Relaxed point defects in Cu3Nb4O12 (Im-3)

Each is one defect in a periodic cell, named by the atoms that it adds and removes. Nearby atoms may have rearranged, and its site needn't be the most stable one. Unless it was free, the lattice is the bulk crystal's, which may come from another functional.

One O vacancy (Cu12Nb16O47, net moment 2 μB), relaxed in r2SCAN:
75
Lattice="-7.5504 -7.5504 0 -7.5504 0 7.5504 15.1007 15.1007 -15.1007" pbc="T T T"
O 11.345 12.8 -13.631
Nb 13.225 13.274 -13.261
O 8.994 11.291 -12.748
Cu 7.55 7.636 -11.381
Cu 7.55 11.228 -11.358
O 5.185 6.092 -11.329
Cu 3.777 7.545 -11.31
O 9.918 13.644 -11.339
O 7.55 8.958 -9.987
O 9.007 11.316 -9.937
Nb 9.436 13.16 -9.503
Nb 5.667 9.401 -9.365
O 3.773 5.199 -9.032
O 2.318 7.549 -8.966
O 5.25 7.55 -8.964
O 1.368 2.303 -7.561
Cu 3.727 3.849 -7.617
Cu 3.781 7.516 -7.572
O 6.183 9.853 -7.561
Cu 7.55 11.35 -7.553
O 1.399 5.25 -7.545
O 6.151 12.801 -7.545
O 2.305 7.614 -6.16
O 5.241 7.583 -6.156
O 3.755 5.25 -6.081
O 3.858 10.055 -6.148
Nb 1.875 5.724 -5.711
Nb 5.673 5.715 -5.718
Nb 2.156 9.541 -5.656
Nb -1.816 1.913 -5.582
Nb 1.816 1.913 -5.582
O 0 1.361 -5.195
O -1.415 3.805 -5.191
O 1.415 3.805 -5.191
O 0 6.342 -5.23
O -2.367 -1.457 -3.789
Cu -3.777 -0.006 -3.76
O -2.378 1.481 -3.791
Cu 0 3.814 -3.759
O 2.366 6.092 -3.778
O 2.362 9.014 -3.825
O -1.461 3.76 -2.366
O 1.461 3.76 -2.366
O 0 1.387 -2.316
O 0 6.112 -2.274
Nb -1.876 5.618 -1.949
Nb 1.876 5.618 -1.949
Nb -1.873 1.84 -1.814
Nb -5.667 1.85 -1.814
O -3.773 -2.351 -1.482
O -3.786 2.358 -1.49
O -5.25 0 -1.413
O -2.318 -0.002 -1.416
Cu -3.727 -3.701 -0.066
O -6.169 -5.269 0.036
Cu -7.55 -3.782 0.034
O -6.141 -2.329 0.007
Cu -3.781 -0.034 -0.022
O -1.381 2.281 0.036
O -1.41 5.221 0.007
O -5.241 0.033 1.394
O -2.305 0.063 1.39
O -3.858 2.504 1.402
Nb -5.673 -1.836 1.833
Nb -2.156 1.991 1.895
O -7.55 -1.404 2.318
O -8.994 -3.81 2.353
O -9.913 -6.087 3.725
Cu -7.55 -0.04 3.817
O -5.172 1.481 3.76
O -9.007 -3.785 5.164
O -7.55 -1.426 5.251
Nb -9.436 -1.941 5.598
Nb -13.228 -5.711 5.736
O -11.315 -5.193 6.06
